Relaxed point defects in CuGaTe2 (I-42d)

Each is one defect in a periodic cell, named by the atoms that it adds and removes. Nearby atoms may have rearranged, and its site needn't be the most stable one. Unless it was free, the lattice is the bulk crystal's, which may come from another functional.

One Te vacancy (Cu12Ga12Te23, charge +2), relaxed in r2SCAN:
47
Lattice="3.0159 -9.0478 -6.0086 3.0159 9.0478 -6.0086 9.0478 -3.0159 6.0086" pbc="T T T"
Cu 6.032 -3.093 -9.027
Cu 5.68 3.333 -8.684
Ga 9.371 -0.391 -8.642
Te 4.435 -4.424 -7.527
Te 7.473 -1.652 -7.468
Te 4.505 1.501 -7.505
Ga 6.373 -5.636 -6.379
Cu 9.066 -3.049 -5.989
Ga 6.049 0.027 -5.966
Ga 12.089 -0.004 -5.952
Ga 5.993 6 -6.012
Te 13.639 -4.566 -4.479
Te 4.453 -1.479 -4.506
Te 10.494 -1.515 -4.5
Te 7.662 1.499 -4.516
Te 4.459 4.482 -4.516
Te 7.63 -4.522 -4.427
Ga 6.098 3.014 -3.054
Cu 9.097 -6.079 -3
Ga 5.995 -2.974 -3.001
Ga 12.046 -3.047 -3.029
Cu 3.004 0.029 -3.032
Cu 9.062 -0.011 -2.993
Te 4.539 1.444 -1.552
Te 10.52 -10.576 -1.536
Te 7.57 -7.466 -1.478
Te 4.551 -4.593 -1.487
Te 10.528 -4.584 -1.507
Te 1.539 -1.428 -1.516
Te 7.529 -1.426 -1.513
Te 10.574 1.436 -1.517
Te 7.554 4.59 -1.513
Cu 11.718 5.723 -0.318
Cu 6.055 -6.036 0.007
Cu 12.05 -5.957 0.012
Ga 9.023 -3.008 -0.012
Cu 6.06 0.042 -0.03
Cu 12.072 -0.014 -0.027
Ga 9.063 2.999 -0.026
Te 4.596 -1.492 1.422
Te 10.633 -7.489 1.482
Te 7.455 -4.501 1.502
Te 10.627 -1.513 1.466
Te 7.483 1.51 1.478
Ga 9.047 -0.036 2.935
Ga 9.033 -6.003 2.998
Cu 6.001 -2.988 2.974

One Te vacancy (Cu12Ga12Te23, charge -2), relaxed in r2SCAN:
47
Lattice="3.0159 -9.0478 -6.0086 3.0159 9.0478 -6.0086 9.0478 -3.0159 6.0086" pbc="T T T"
Cu 6.112 -3.004 -8.985
Cu 5.806 3.279 -8.722
Te 4.589 -4.449 -7.52
Te 7.633 -1.587 -7.501
Te 4.566 1.505 -7.469
Cu 3.091 -3.001 -6.051
Cu 9.019 -3.14 -5.977
Ga 6.132 -0.111 -6.004
Cu 3.074 3.017 -5.986
Ga 5.485 -6.566 -5.728
Te 7.493 -4.682 -4.585
Te 13.683 -4.528 -4.498
Te 10.498 -1.554 -4.526
Te 4.495 -1.518 -4.483
Te 7.669 1.501 -4.536
Te 4.528 4.528 -4.5
Ga 5.48 -8.542 -3.305
Ga 6.143 -3.069 -3.073
Cu 9.037 -5.995 -3.016
Ga 12.082 -3.017 -3.015
Cu 3.108 0.048 -2.994
Cu 9.086 -0.017 -3.016
Ga 6.058 2.939 -2.982
Te 10.56 -10.535 -1.563
Te 7.565 -7.523 -1.561
Te 4.623 -4.576 -1.477
Te 10.578 -4.592 -1.513
Te 1.601 -1.44 -1.509
Te 7.558 -1.444 -1.507
Te 10.614 1.433 -1.52
Te 4.541 1.488 -1.451
Te 7.586 4.588 -1.532
Cu 11.805 5.798 -0.317
Ga 9.014 -9.02 -0.019
Cu 6.16 -6.064 -0.01
Ga 9.092 -2.991 -0.017
Cu 6.018 -0.041 -0.004
Ga 9.072 3.01 -0.022
Ga 3.13 -2.989 0.06
Te 10.676 -7.533 1.466
Te 7.507 -4.484 1.516
Te 10.646 -1.484 1.522
Te 7.47 1.527 1.463
Te 4.486 -1.374 1.572
Ga 9.104 -6.01 2.993
Cu 6.007 -2.944 2.955
Ga 9.101 0.13 2.999

One Te vacancy (Cu12Ga12Te23, charge -1, atomic moments summing to 0.7 μB), relaxed in r2SCAN:
47
Lattice="3.0159 -9.0478 -6.0086 3.0159 9.0478 -6.0086 9.0478 -3.0159 6.0086" pbc="T T T"
Cu 6.091 -3.064 -8.918
Cu 5.753 3.314 -8.734
Te 7.615 -1.496 -7.599
Te 4.535 1.528 -7.488
Te 4.603 -4.538 -7.422
Cu 3.088 -3.01 -6.058
Cu 9.03 -3.034 -6.058
Ga 6.108 -0.071 -6.029
Cu 3.041 3.019 -5.991
Ga 5.73 -6.479 -5.61
Te 7.561 -4.575 -4.584
Te 4.495 -1.508 -4.506
Te 10.491 -1.52 -4.54
Te 7.636 1.511 -4.53
Te 4.499 4.511 -4.491
Te 13.66 -4.585 -4.447
Ga 5.709 -8.604 -3.419
Ga 6.118 -3.028 -3.056
Cu 9.042 -5.989 -3.028
Ga 12.063 -3.013 -3.025
Cu 3.095 0.032 -2.999
Cu 9.072 0.003 -3.024
Ga 6.036 2.952 -2.972
Te 7.536 -7.487 -1.583
Te 10.561 -10.571 -1.53
Te 4.597 -4.58 -1.5
Te 10.581 -4.593 -1.514
Te 1.588 -1.445 -1.507
Te 7.578 -1.442 -1.509
Te 10.589 1.441 -1.515
Te 7.571 4.585 -1.527
Te 4.531 1.454 -1.436
Cu 11.77 5.722 -0.285
Ga 9.008 -9.02 -0.045
Cu 6.114 -6.057 -0.015
Ga 9.087 -3.005 -0.007
Cu 6.044 -0.041 -0.005
Ga 9.052 3.001 -0.009
Ga 3.094 -3.014 0.05
Te 10.64 -7.514 1.443
Te 7.489 -4.498 1.503
Te 10.643 -1.497 1.524
Te 4.541 -1.432 1.541
Te 7.48 1.505 1.497
Ga 9.079 -6.007 2.998
Cu 6.029 -2.975 2.98
Ga 9.112 0.078 3.028

One Ga vacancy (Cu12Ga11Te24, charge -3), loosely relaxed in r2SCAN:
47
Lattice="3.0159 -9.0478 -6.0086 3.0159 9.0478 -6.0086 9.0478 -3.0159 6.0086" pbc="T T T"
Cu 6.036 -0.01 -11.985
Ga 9.002 -0.14 -8.967
Cu 5.936 2.977 -8.957
Cu 6.128 -2.976 -8.948
Te 4.536 -4.449 -7.499
Te 7.459 -1.444 -7.411
Te 4.579 1.469 -7.413
Cu 8.969 -2.986 -6.075
Cu 3.072 3.005 -6.064
Ga 6.046 -6.063 -6.002
Cu 3.047 -2.967 -5.954
Ga 12.031 0.011 -6.001
Ga 6.041 5.991 -6.01
Cu 9.029 2.943 -5.942
Te 4.573 -1.438 -4.611
Te 7.485 1.42 -4.618
Te 4.466 -7.545 -4.47
Te 7.581 -4.517 -4.497
Te 13.629 -4.507 -4.451
Te 10.441 -1.502 -4.533
Te 4.469 4.523 -4.484
Ga 5.882 -2.992 -3.065
Cu 3.058 -0.086 -3.064
Cu 9.003 0.082 -3.065
Ga 6.159 2.965 -3.087
Cu 9.048 -6.02 -3.002
Ga 12.09 -2.865 -2.955
Ga 12.076 3.006 -2.995
Cu 9.049 6.027 -3.004
Te 7.532 -1.465 -1.555
Te 10.559 -10.617 -1.493
Te 7.529 -7.494 -1.534
Te 4.521 -4.64 -1.488
Te 10.57 -4.568 -1.515
Te 1.52 -1.443 -1.495
Te 10.548 1.442 -1.502
Te 4.53 1.451 -1.547
Te 7.527 4.604 -1.489
Ga 9.036 -3.011 -0.026
Cu 6.056 0.01 -0.041
Ga 9.081 3.066 -0.012
Te 10.626 -7.538 1.491
Te 7.478 -4.54 1.501
Te 4.616 -1.515 1.462
Te 10.636 -1.51 1.486
Te 7.494 1.52 1.489
Ga 9.077 0 3.005

One Ga vacancy (Cu12Ga11Te24, charge -2, atomic moments summing to 0.8 μB), relaxed in r2SCAN:
47
Lattice="3.0159 -9.0478 -6.0086 3.0159 9.0478 -6.0086 9.0478 -3.0159 6.0086" pbc="T T T"
Cu 6.039 -0.009 -11.999
Cu 6.111 -2.987 -8.973
Ga 8.996 -0.115 -8.962
Cu 5.947 2.979 -8.974
Te 4.535 -4.444 -7.502
Te 7.452 -1.478 -7.43
Te 4.59 1.498 -7.426
Cu 8.985 -2.989 -6.052
Cu 3.056 3.009 -6.05
Ga 6.054 -6.057 -6.009
Cu 3.047 -2.97 -5.951
Ga 12.038 0.01 -6.001
Ga 6.044 6.002 -6.002
Cu 9.028 2.948 -5.949
Te 4.577 -1.436 -4.628
Te 7.491 1.433 -4.619
Te 4.465 -7.54 -4.485
Te 7.58 -4.509 -4.495
Te 13.634 -4.508 -4.469
Te 10.452 -1.498 -4.52
Te 4.478 4.511 -4.488
Ga 5.879 -2.982 -3.056
Cu 3.065 -0.091 -3.074
Cu 8.997 0.076 -3.065
Ga 6.158 2.959 -3.062
Cu 9.044 -6.019 -3.004
Ga 12.077 3.01 -2.986
Ga 12.099 -2.894 -2.946
Te 7.532 -1.464 -1.551
Te 10.558 -10.619 -1.499
Te 7.529 -7.488 -1.528
Te 4.519 -4.635 -1.488
Te 10.567 -4.578 -1.515
Te 1.529 -1.438 -1.498
Te 4.53 1.442 -1.549
Te 10.54 1.436 -1.507
Te 7.533 4.613 -1.49
Ga 9.036 -3.013 -0.018
Cu 6.049 0.002 -0.039
Ga 9.062 3.052 0.01
Te 10.626 -7.533 1.493
Te 7.476 -4.543 1.501
Te 4.61 -1.505 1.477
Te 10.637 -1.515 1.49
Te 7.479 1.51 1.494
Cu 6.034 -3.02 2.998
Ga 9.075 0.003 3.01

One interstitial Te atom (Cu12Ga12Te25, charge -2), loosely relaxed in r2SCAN:
49
Lattice="3.0159 -9.0478 -6.0086 3.0159 9.0478 -6.0086 9.0478 -3.0159 6.0086" pbc="T T T"
Cu 6.026 -3.045 -8.997
Ga 8.996 -0.003 -8.976
Te 4.45 -4.537 -7.633
Te 4.584 1.581 -7.588
Te 7.509 -1.582 -7.482
Ga 5.998 -6.123 -6.201
Cu 9.089 -3.04 -6.067
Ga 6.02 0.013 -5.985
Cu 3.15 2.967 -5.981
Te 4.29 -1.618 -4.777
Te 7.513 -4.569 -4.72
Te 7.655 1.702 -4.679
Te 10.547 -1.526 -4.584
Te 4.479 -7.545 -4.538
Te 13.675 -4.523 -4.511
Te 4.542 4.53 -4.472
Te 2.227 1.375 -4.177
Te 10.416 -6.952 -4.037
Ga 5.88 -3.122 -3.404
Cu 9.166 0.139 -3.272
Cu 3.054 -6.007 -3.071
Ga 12.08 -3.021 -3.024
Ga 6.07 2.944 -2.973
Ga 12.04 2.89 -2.908
Cu 8.6 -5.678 -2.77
Cu 3.357 -0.367 -2.773
Te 7.169 -1.225 -2.413
Te 4.564 -4.538 -1.598
Te 10.653 -10.613 -1.549
Te 10.389 -4.398 -1.496
Te 7.589 4.565 -1.533
Te 7.503 -7.515 -1.431
Te 1.536 -1.522 -1.441
Te 4.694 1.312 -1.355
Te 10.506 1.324 -1.409
Cu 11.879 -6.087 -0.271
Ga 9.152 -9.116 -0.054
Cu 6.155 -5.807 -0.053
Ga 3.108 -3.015 0.023
Cu 0.019 -0.008 -0.006
Ga 8.97 3 0.097
Te 8.138 -0.75 0.309
Ga 9.493 -2.908 0.439
Cu 5.915 0.486 0.69
Te 10.624 -7.532 1.461
Te 7.637 -4.5 1.581
Te 4.597 -1.484 1.619
Ga 9.126 -0.111 2.668
Cu 6.103 -3.034 3.037

One interstitial Te atom (Cu12Ga12Te25, charge -1, atomic moments summing to 0.6 μB), relaxed in r2SCAN:
49
Lattice="3.0159 -9.0478 -6.0086 3.0159 9.0478 -6.0086 9.0478 -3.0159 6.0086" pbc="T T T"
Cu 6.018 -3.036 -8.997
Ga 9.017 0.002 -8.991
Te 4.451 -4.515 -7.607
Te 4.573 1.599 -7.581
Te 7.519 -1.578 -7.503
Ga 5.985 -6.062 -6.142
Cu 9.08 -3.03 -6.063
Ga 6.02 0.02 -6.031
Cu 3.133 2.964 -5.969
Te 7.526 -4.527 -4.66
Te 4.321 -1.567 -4.724
Te 7.635 1.695 -4.694
Te 10.542 -1.523 -4.583
Te 4.481 -7.538 -4.529
Te 13.679 -4.517 -4.521
Te 4.516 4.535 -4.472
Te 2.134 1.409 -4.187
Te 10.443 -7.055 -4.136
Ga 5.867 -3.112 -3.293
Cu 9.161 0.154 -3.296
Cu 3.06 -6.005 -3.059
Ga 12.098 -3.004 -3.034
Ga 6.069 2.977 -2.992
Ga 12.057 2.881 -2.899
Cu 8.702 -5.733 -2.816
Cu 3.325 -0.283 -2.763
Te 7.098 -1.081 -2.408
Te 4.559 -4.56 -1.552
Te 10.627 -10.627 -1.533
Te 7.528 -7.507 -1.456
Te 10.454 -4.443 -1.512
Te 7.584 4.575 -1.531
Te 1.541 -1.519 -1.442
Te 10.514 1.314 -1.425
Te 4.654 1.397 -1.363
Cu 11.93 -6.073 -0.207
Cu 6.175 -5.85 -0.055
Ga 9.143 -9.089 -0.039
Ga 3.091 -3.02 0.037
Cu 0.035 -0.005 -0.007
Ga 9.011 3.012 0.051
Te 8.141 -0.908 0.215
Ga 9.5 -3.048 0.439
Cu 5.913 0.414 0.59
Te 10.638 -7.529 1.475
Te 7.623 -4.544 1.602
Te 4.6 -1.502 1.605
Ga 9.057 -0.104 2.74
Cu 6.1 -3.041 3.029

Te in place of one Cu atom (Cu11Ga12Te25, charge +3), loosely relaxed in r2SCAN:
48
Lattice="3.0159 -9.0478 -6.0086 3.0159 9.0478 -6.0086 9.0478 -3.0159 6.0086" pbc="T T T"
Cu 6.088 -3.075 -8.957
Cu 5.977 3.07 -8.966
Ga 9.121 -0.083 -8.9
Te 4.504 -4.453 -7.485
Te 7.53 -1.592 -7.481
Te 4.53 1.579 -7.504
Ga 6.134 -5.962 -6.09
Cu 9.05 -3.027 -5.999
Ga 6.043 0.019 -6.003
Cu 9.038 3.012 -5.985
Te 3.032 9.037 -5.995
Ga 11.99 0.052 -5.94
Ga 6.088 5.933 -5.924
Te 7.63 -4.513 -4.482
Te 4.484 -1.516 -4.533
Te 10.456 -1.513 -4.499
Te 7.611 1.507 -4.507
Te 4.435 4.494 -4.506
Te 4.643 -7.34 -4.295
Te 13.419 -4.758 -4.286
Cu 3.083 0.044 -3.079
Ga 11.993 2.944 -3.093
Cu 8.959 6 -3.079
Cu 9.045 -6.02 -2.986
Ga 6.046 -3 -3
Cu 9.031 0 -3.005
Ga 6.038 3.001 -3.027
Ga 11.976 -2.948 -2.913
Te 10.323 -10.41 -1.745
Te 1.752 -1.645 -1.716
Te 7.538 -7.435 -1.485
Te 4.548 -4.6 -1.502
Te 10.521 -4.591 -1.47
Te 7.534 -1.427 -1.502
Te 4.541 1.432 -1.517
Te 10.559 1.41 -1.518
Te 7.504 4.604 -1.525
Ga 8.967 2.952 -0.12
Cu 12.062 -6.001 0
Ga 9.017 -3.005 -0.009
Cu 6.043 0.013 -0.019
Cu 12.068 -0.006 -0.012
Te 10.642 -7.545 1.462
Te 7.457 -4.512 1.497
Te 4.577 -1.475 1.463
Te 10.633 -1.517 1.47
Te 7.439 1.529 1.493
Ga 9.128 0.069 2.897

Te in place of one Cu atom (Cu11Ga12Te25, charge +1), loosely relaxed in r2SCAN:
48
Lattice="3.0159 -9.0478 -6.0086 3.0159 9.0478 -6.0086 9.0478 -3.0159 6.0086" pbc="T T T"
Cu 5.932 -3.001 -9.017
Ga 9.098 -0.095 -8.931
Cu 5.91 3.044 -8.92
Te 4.491 -4.454 -7.489
Te 7.509 -1.612 -7.534
Te 4.465 1.539 -7.48
Ga 6.123 -5.93 -6.031
Cu 9.052 -2.978 -6.013
Ga 6.077 0.02 -6.047
Cu 9.053 2.962 -5.966
Ga 11.946 0 -5.888
Ga 6.063 5.858 -5.914
Te 4.536 -1.524 -4.592
Te 7.67 -4.478 -4.475
Te 13.526 -4.509 -4.459
Te 7.589 1.504 -4.475
Te 4.385 4.493 -4.452
Te 10.421 -1.524 -4.422
Te 4.637 -7.315 -4.288
Cu 3.178 0.088 -3.174
Cu 8.934 6 -3.05
Cu 9.031 -6.043 -2.977
Ga 6.029 -3.029 -3
Ga 11.983 2.924 -3.031
Ga 6.019 3.016 -2.986
Ga 11.991 -3.081 -2.942
Cu 9.005 0.016 -2.941
Te 1.931 -1.816 -1.849
Te 10.289 -10.427 -1.669
Te 7.529 -7.49 -1.47
Te 4.564 -4.675 -1.484
Te 7.503 -1.456 -1.479
Te 4.524 1.442 -1.493
Te 7.504 4.592 -1.487
Te 10.491 -4.622 -1.432
Te 10.514 1.441 -1.441
Te 0.631 0.416 -0.585
Cu 12.041 -6.048 0.026
Ga 8.993 -3.036 0.021
Cu 6.021 0 -0.009
Cu 12.032 -0.021 0.024
Ga 9.006 3.047 0.043
Te 4.551 -1.515 1.447
Te 10.59 -7.586 1.483
Te 7.431 -4.537 1.54
Te 10.569 -1.52 1.509
Te 7.416 1.53 1.479
Ga 9.031 0.072 2.952

Cu in place of one Te atom (Cu13Ga12Te23, charge -1), relaxed in r2SCAN:
48
Lattice="3.0159 -9.0478 -6.0086 3.0159 9.0478 -6.0086 9.0478 -3.0159 6.0086" pbc="T T T"
Cu 6.13 -2.941 -9.064
Ga 8.601 0.174 -9.048
Cu 5.992 3.037 -8.928
Te 4.542 -4.343 -7.635
Te 4.588 1.506 -7.483
Te 7.591 -1.68 -7.39
Cu 3.038 -3.006 -6.052
Ga 5.566 -6.226 -5.976
Ga 6.088 -0.094 -5.962
Ga 12.033 0.008 -6.016
Cu 3.082 3.008 -6.002
Cu 9.077 -3.166 -5.916
Te 7.481 -4.669 -4.566
Cu 4.329 -7.552 -4.506
Te 13.727 -4.438 -4.528
Te 4.452 -1.529 -4.48
Te 10.499 -1.549 -4.488
Te 7.641 1.504 -4.506
Te 4.523 4.535 -4.519
Cu 8.999 -6.04 -3.017
Ga 6.092 -3.062 -3.047
Ga 12.089 -3.031 -2.994
Cu 3.079 0.044 -3.001
Cu 9.062 -0.013 -2.992
Ga 6.044 2.98 -2.977
Te 10.579 -10.526 -1.558
Te 7.52 -7.546 -1.542
Te 4.585 -4.614 -1.506
Te 10.534 -4.596 -1.525
Te 1.593 -1.412 -1.48
Te 7.512 -1.428 -1.493
Te 10.619 1.432 -1.517
Te 4.485 1.513 -1.46
Te 7.596 4.596 -1.521
Cu 6.113 -6.063 -0.006
Ga 3.116 -2.995 0.034
Ga 9.061 -2.989 -0.02
Cu 5.971 -0.002 0.006
Ga 9.118 3.044 -0.024
Te 7.477 1.554 1.439
Te 10.699 -7.581 1.468
Te 7.511 -4.513 1.513
Te 10.642 -1.49 1.498
Te 4.499 -1.402 1.588
Ga 9.13 -6.018 3.013
Cu 6.042 -2.963 2.969
Ga 9.078 0.114 2.953
Cu 9.008 -2.988 5.862

Cu in place of one Te atom (Cu13Ga12Te23, charge -3), loosely relaxed in r2SCAN:
48
Lattice="3.0159 -9.0478 -6.0086 3.0159 9.0478 -6.0086 9.0478 -3.0159 6.0086" pbc="T T T"
Cu 6.468 1.004 -9.835
Cu 6.025 -3.03 -8.938
Cu 5.923 3.209 -8.854
Te 7.666 -1.63 -7.503
Te 4.619 1.499 -7.512
Te 4.588 -4.583 -7.439
Cu 3.122 -8.788 -6.069
Cu 3.115 -3.01 -6.081
Ga 6.17 -0.121 -6.009
Cu 3.089 3.018 -6.016
Cu 9.028 -3.161 -5.915
Ga 5.086 -7.198 -5.58
Te 7.446 -4.688 -4.585
Te 13.815 -4.418 -4.549
Te 10.533 -1.558 -4.531
Te 4.504 -1.503 -4.494
Te 7.687 1.488 -4.545
Te 4.492 4.521 -4.493
Ga 5.694 -8.606 -3.173
Ga 6.165 -3.066 -3.083
Ga 12.128 -3.041 -3.056
Cu 9.013 -5.988 -3.037
Cu 3.125 0.049 -2.968
Cu 9.108 -0.023 -3.017
Ga 6.014 2.884 -2.961
Cu 8.944 6.059 -3.039
Te 10.533 -10.595 -1.609
Te 7.59 -7.492 -1.489
Te 4.607 -4.556 -1.475
Te 10.598 -4.591 -1.539
Te 1.541 -1.375 -1.479
Te 7.561 -1.43 -1.509
Te 10.613 1.441 -1.519
Te 7.568 4.526 -1.498
Te 4.456 1.535 -1.37
Ga 9.083 -9.045 -0.024
Cu 6.137 -6.022 0.015
Ga 3.048 -2.998 0.04
Ga 9.112 -2.978 -0.036
Cu 5.974 -0.047 -0.043
Ga 9.096 3.02 0.078
Te 10.675 -7.491 1.477
Te 7.511 -4.457 1.513
Te 10.664 -1.484 1.505
Te 4.462 -1.408 1.543
Te 7.42 1.486 1.479
Ga 9.09 -5.985 3.023
Ga 9.07 0.124 3.006

Cu in place of one Te atom (Cu13Ga12Te23, charge -2, atomic moments summing to 0.6 μB), relaxed in r2SCAN:
48
Lattice="3.0159 -9.0478 -6.0086 3.0159 9.0478 -6.0086 9.0478 -3.0159 6.0086" pbc="T T T"
Cu 6.12 -2.942 -9.063
Ga 8.589 0.29 -9.071
Cu 6.016 3.002 -8.928
Te 4.555 -4.37 -7.629
Te 4.585 1.505 -7.471
Te 7.603 -1.649 -7.425
Cu 3.059 -3.018 -6.052
Ga 6.098 -0.1 -5.966
Cu 3.064 3.01 -6.01
Ga 5.583 -6.261 -5.897
Cu 9.09 -3.119 -5.927
Te 7.529 -4.629 -4.561
Te 13.735 -4.433 -4.555
Cu 4.212 -7.592 -4.547
Te 4.46 -1.53 -4.472
Te 10.529 -1.538 -4.489
Te 7.652 1.498 -4.509
Te 4.514 4.529 -4.528
Cu 9.001 -6.037 -2.997
Ga 6.105 -3.068 -3.044
Ga 12.109 -3.04 -3.004
Cu 3.074 0.043 -2.991
Cu 9.092 -0.005 -2.983
Ga 6.045 2.978 -2.985
Te 10.556 -10.578 -1.606
Te 7.545 -7.55 -1.512
Te 4.583 -4.615 -1.505
Te 10.553 -4.596 -1.517
Te 1.555 -1.375 -1.464
Te 7.53 -1.431 -1.498
Te 4.496 1.517 -1.461
Te 10.62 1.463 -1.511
Te 7.586 4.584 -1.52
Ga 9.073 -9.052 -0.022
Cu 6.119 -6.059 -0.005
Ga 3.09 -2.984 0.015
Ga 9.064 -2.997 -0.014
Cu 5.962 -0.032 -0.011
Ga 9.084 3.029 0.03
Te 10.739 -7.604 1.472
Te 7.508 -4.514 1.509
Te 10.636 -1.486 1.5
Te 7.427 1.512 1.464
Te 4.455 -1.394 1.566
Cu 5.988 -2.973 2.933
Ga 9.162 -6.017 3.002
Ga 9.057 0.102 2.97
Cu 9.013 -2.936 5.891

Cu in place of one Te atom (Cu13Ga12Te23, charge -4, atomic moments summing to 0.6 μB), loosely relaxed in r2SCAN:
48
Lattice="3.0159 -9.0478 -6.0086 3.0159 9.0478 -6.0086 9.0478 -3.0159 6.0086" pbc="T T T"
Cu 6.431 0.812 -9.787
Cu 6.07 -3.005 -8.943
Te 4.698 1.565 -7.559
Te 4.565 -4.503 -7.477
Te 7.699 -1.646 -7.461
Cu 3.165 -8.804 -6.113
Cu 3.097 -2.96 -6.073
Ga 6.187 -0.092 -6.027
Cu 3.105 3.01 -6.029
Cu 9.086 -3.153 -5.883
Ga 4.815 -6.988 -5.32
Te 7.474 -4.648 -4.576
Te 13.878 -4.362 -4.532
Te 4.51 -1.463 -4.495
Te 10.561 -1.538 -4.511
Te 7.669 1.506 -4.517
Te 4.492 4.505 -4.485
Ga 5.707 -8.735 -3.281
Cu 3.153 -5.934 -3.155
Ga 6.162 -3.051 -3.082
Cu 8.991 -5.989 -3.007
Ga 12.169 -3.009 -3.028
Cu 9.118 -0.004 -3.004
Cu 3.122 0.071 -2.961
Cu 8.988 6.001 -3.014
Ga 5.972 2.861 -2.878
Te 10.558 -10.597 -1.609
Te 7.537 -7.529 -1.522
Te 4.591 -4.588 -1.537
Te 10.586 -4.558 -1.544
Te 1.554 -1.393 -1.494
Te 7.543 -1.403 -1.508
Te 10.623 1.451 -1.508
Te 7.582 4.497 -1.47
Te 4.335 1.574 -1.288
Ga 9.084 -9.032 -0.051
Cu 5.893 -0.048 -0.067
Cu 6.109 -6.037 -0.013
Ga 3.057 -3.041 0.016
Ga 9.093 -2.958 -0.034
Ga 9.095 3.008 0.176
Te 10.668 -7.484 1.449
Te 7.511 -4.483 1.484
Te 4.508 -1.51 1.54
Te 10.651 -1.467 1.499
Te 7.34 1.447 1.49
Ga 9.102 -6.001 3.008
Ga 9.054 0.157 2.996

Cu in place of one Ga atom (Cu13Ga11Te24, charge -2), relaxed in r2SCAN:
48
Lattice="3.0159 -9.0478 -6.0086 3.0159 9.0478 -6.0086 9.0478 -3.0159 6.0086" pbc="T T T"
Cu 6.025 -0.003 -11.989
Cu 6.091 -3.015 -8.992
Ga 9.002 -0.087 -8.975
Cu 5.978 3.004 -8.999
Te 4.53 -4.448 -7.501
Te 7.485 -1.531 -7.457
Te 4.571 1.526 -7.461
Ga 6.043 -6.049 -6.005
Cu 3.022 -2.994 -5.984
Cu 9.013 -3.01 -6.043
Cu 6.026 -0.004 -6.005
Ga 12.031 0.005 -6.005
Cu 3.05 2.996 -6.04
Cu 9.036 2.983 -5.972
Ga 6.04 6.003 -6.005
Te 4.492 -1.466 -4.559
Te 7.569 1.447 -4.558
Te 4.461 -7.538 -4.483
Te 7.588 -4.514 -4.498
Te 13.635 -4.526 -4.47
Te 10.46 -1.514 -4.518
Te 4.474 4.499 -4.502
Ga 6.12 2.97 -3.06
Cu 9.043 -6.023 -2.998
Ga 5.94 -2.986 -3.047
Ga 12.099 -2.927 -2.974
Cu 3.023 -0.048 -3.016
Cu 9.046 0.035 -3.019
Ga 12.066 3.012 -2.994
Cu 9.046 6.031 -3.005
Te 10.554 -10.617 -1.496
Te 7.522 -7.485 -1.521
Te 4.521 -4.619 -1.5
Te 10.566 -4.573 -1.515
Te 7.54 -1.457 -1.53
Te 1.503 -1.445 -1.481
Te 4.529 1.448 -1.53
Te 10.56 1.441 -1.488
Te 7.538 4.589 -1.495
Ga 9.048 -3.012 -0.011
Cu 6.045 0.003 -0.024
Ga 9.065 3.038 -0.005
Te 10.607 -7.535 1.488
Te 7.477 -4.528 1.502
Te 4.6 -1.508 1.481
Te 10.634 -1.508 1.501
Te 7.478 1.513 1.499
Ga 9.066 0.003 3.007

Cu in place of one Ga atom (Cu13Ga11Te24, charge -1, atomic moments summing to 0.8 μB), relaxed in r2SCAN:
48
Lattice="3.0159 -9.0478 -6.0086 3.0159 9.0478 -6.0086 9.0478 -3.0159 6.0086" pbc="T T T"
Cu 6.027 -0.002 -12.001
Cu 6.08 -3.019 -9.002
Ga 9.008 -0.065 -8.978
Cu 5.982 3.003 -9.01
Te 4.529 -4.446 -7.504
Te 7.473 -1.53 -7.477
Te 4.589 1.527 -7.474
Ga 6.043 -6.045 -6.005
Cu 3.021 -2.998 -5.986
Cu 9.006 -3.003 -6.041
Cu 6.027 -0.008 -5.99
Ga 12.039 0.004 -6.006
Cu 3.053 2.993 -6.039
Cu 9.039 2.986 -5.981
Ga 6.044 6.013 -5.996
Te 4.488 -1.472 -4.561
Te 7.572 1.461 -4.562
Te 4.457 -7.539 -4.494
Te 7.588 -4.507 -4.5
Te 13.642 -4.52 -4.481
Te 10.462 -1.511 -4.517
Te 4.477 4.496 -4.501
Cu 9.042 -6.023 -3.006
Ga 5.942 -2.988 -3.028
Ga 12.093 -2.947 -2.967
Cu 3.025 -0.045 -3.018
Cu 9.038 0.034 -3.021
Ga 6.111 2.966 -3.036
Ga 12.072 3.013 -2.987
Te 10.555 -10.619 -1.502
Te 7.528 -7.477 -1.52
Te 4.516 -4.62 -1.498
Te 10.561 -4.582 -1.514
Te 7.54 -1.454 -1.527
Te 1.511 -1.441 -1.482
Te 4.526 1.44 -1.526
Te 10.557 1.434 -1.494
Te 7.539 4.599 -1.494
Ga 9.048 -3.017 -0.003
Cu 6.04 -0.004 -0.023
Ga 9.058 3.032 0.016
Te 10.611 -7.534 1.488
Te 7.475 -4.533 1.504
Te 4.602 -1.503 1.492
Te 10.638 -1.51 1.496
Te 7.469 1.505 1.499
Cu 6.032 -3.019 3.001
Ga 9.066 0.003 3.009

Ga in place of one Te atom (Cu12Ga13Te23, charge +1), loosely relaxed in r2SCAN:
48
Lattice="3.0159 -9.0478 -6.0086 3.0159 9.0478 -6.0086 9.0478 -3.0159 6.0086" pbc="T T T"
Cu 6.12 -2.994 -9.059
Ga 8.82 0 -9.079
Cu 5.947 2.997 -9.039
Te 4.595 -4.404 -7.582
Te 7.584 -1.67 -7.452
Te 4.587 1.5 -7.522
Cu 3.066 -3.012 -6.067
Ga 5.83 -6.14 -5.955
Cu 9.114 -3.112 -5.984
Ga 6.099 -0.064 -5.978
Ga 12.03 0.01 -6.021
Cu 3.086 2.998 -6.035
Te 7.593 -4.602 -4.554
Ga 4.309 -7.548 -4.544
Te 13.667 -4.538 -4.51
Te 4.478 -1.53 -4.504
Te 10.507 -1.543 -4.513
Te 7.652 1.506 -4.522
Te 4.512 4.504 -4.536
Ga 6.096 -3.044 -3.051
Cu 9.05 -6.052 -3.025
Ga 12.078 -3.043 -3.01
Cu 3.084 0.024 -3.023
Cu 9.071 -0.016 -3.029
Ga 6.057 2.983 -2.998
Te 7.517 -7.533 -1.595
Te 4.567 -4.652 -1.588
Te 10.618 -10.541 -1.519
Te 10.554 -4.606 -1.528
Te 1.598 -1.394 -1.467
Te 7.556 -1.439 -1.519
Te 10.622 1.411 -1.544
Te 4.53 1.457 -1.48
Te 7.608 4.572 -1.529
Cu 6.08 -6.064 -0.055
Cu 11.967 5.979 -0.067
Ga 3.101 -3.052 0.003
Ga 9.078 -3.003 -0.016
Cu 6.031 -0.03 -0.018
Ga 9.092 2.963 -0.035
Te 10.672 -7.535 1.43
Te 7.504 -4.532 1.469
Te 4.597 -1.48 1.525
Te 10.676 -1.508 1.475
Te 7.492 1.495 1.468
Ga 9.103 -5.998 3.027
Cu 6.099 -3.007 3.005
Ga 9.133 0.065 2.969
